Relaxed crystal structures

Ca2B2O5 (P21/c), relaxed in r2SCAN:
{"group": "P2_1/c", "cell": {"a": 7.186, "b": 5.172, "c": 11.501, "beta": 93.2}, "sites": [["Ca", "4e", 0.1189, 0.0626, 0.3672], ["Ca", "4e", 0.3757, 0.6004, 0.1655], ["B", "4e", 0.1628, 0.0613, 0.0886], ["B", "4e", 0.3449, 0.5763, 0.4041], ["O", "4e", 0.0915, 0.5819, 0.6746], ["O", "4e", 0.1439, 0.18, 0.5711], ["O", "4e", 0.271, 0.5946, 0.5149], ["O", "4e", 0.3543, 0.1468, 0.8437], ["O", "4e", 0.3931, 0.6946, 0.8571]]}

Zn2B2O5 (P-1), relaxed in r2SCAN:
{"group": "P-1", "cell": {"a": 3.157, "b": 6.104, "c": 9.281, "alpha": 103.89, "beta": 90.56, "gamma": 92.81}, "sites": [["Zn", "2i", 0.7479, 0.2166, 0.3626], ["Zn", "2i", 0.2347, 0.3641, 0.0989], ["B", "2i", 0.6776, 0.6818, 0.356], ["B", "2i", 0.3164, 0.8797, 0.1696], ["O", "2i", 0.2623, 0.6946, 0.0534], ["O", "2i", 0.1789, 0.0884, 0.1792], ["O", "2i", 0.724, 0.4764, 0.2606], ["O", "2i", 0.533, 0.8607, 0.3004], ["O", "2i", 0.7515, 0.7251, 0.504]]}

Li2Ge2O5 (C2/m), relaxed in r2SCAN:
{"group": "C2/m", "cell": {"a": 4.907, "b": 14.207, "c": 5.148, "beta": 108.27}, "sites": [["Li", "2a", 0, 0, 0], ["Li", "2d", 0, 0.5, 0.5], ["Li", "4h", 0, 0.1086, 0.5], ["Ge", "4g", 0, 0.1957, 0], ["Ge", "4g", 0, 0.4027, 0], ["O", "4i", 0.2104, 0.5, 0.2257], ["O", "8j", 0.2442, 0.1054, 0.2094], ["O", "8j", 0.238, 0.3018, 0.2011]]}

Li2Sn2O5 (C2/m), relaxed in r2SCAN:
{"group": "C2/m", "cell": {"a": 5.377, "b": 15.499, "c": 5.225, "beta": 109.76}, "sites": [["Li", "2a", 0, 0, 0], ["Li", "2d", 0, 0.5, 0.5], ["Li", "4h", 0, 0.0891, 0.5], ["Sn", "4g", 0, 0.1958, 0], ["Sn", "4g", 0, 0.4026, 0], ["O", "4i", 0.2211, 0.5, 0.2484], ["O", "8j", 0.2405, 0.0992, 0.2164], ["O", "8j", 0.2396, 0.3018, 0.2123]]}

Be2Ga2O5 (P21), relaxed in r2SCAN:
{"group": "P2_1", "cell": {"a": 5.107, "b": 4.684, "c": 7.889, "beta": 107.75}, "sites": [["Ga", "2a", 0.3175, 0, 0.0182], ["Be", "2a", 0.5354, -0.0091, 0.4078], ["Ga", "2a", 0.1407, -0.0003, 0.6145], ["Be", "2a", 0.7116, 0.0075, 0.7844], ["O", "2a", 0.3782, 0.3866, 0.0505], ["O", "2a", 0.9672, 0.4278, 0.1873], ["O", "2a", 0.5252, 0.357, 0.4056], ["O", "2a", 0.1538, 0.3882, 0.573], ["O", "2a", 0.6621, 0.3453, 0.7671]]}

Zn2Al2O5 (P21), relaxed in r2SCAN:
{"group": "P2_1", "cell": {"a": 5.485, "b": 5.121, "c": 8.349, "beta": 109.32}, "sites": [["Al", "2a", 0.3427, 0.0025, -0.0026], ["Zn", "2a", 0.5281, -0.0042, 0.3922], ["Al", "2a", 0.1317, 0, 0.6021], ["Zn", "2a", 0.7452, -0.0003, 0.8057], ["O", "2a", 0.3898, 0.3409, 0.03], ["O", "2a", 0.9078, 0.4529, 0.1984], ["O", "2a", 0.5639, 0.3835, 0.404], ["O", "2a", 0.1234, 0.3326, 0.5461], ["O", "2a", 0.699, 0.3736, 0.8202]]}

Mg2Ga2O5 (P21), relaxed in r2SCAN:
{"group": "P2_1", "cell": {"a": 5.638, "b": 5.201, "c": 8.582, "beta": 109.66}, "sites": [["Ga", "2a", 0.3448, -0.0028, 0], ["Mg", "2a", 0.5303, 1.0002, 0.3954], ["Ga", "2a", 0.1384, 0.002, 0.6054], ["Mg", "2a", 0.7406, 0.0003, 0.802], ["O", "2a", 0.3798, 0.3474, 0.0338], ["O", "2a", 0.9176, 0.4457, 0.198], ["O", "2a", 0.553, 0.3839, 0.4053], ["O", "2a", 0.1334, 0.3467, 0.5496], ["O", "2a", 0.6833, 0.3645, 0.8111]]}
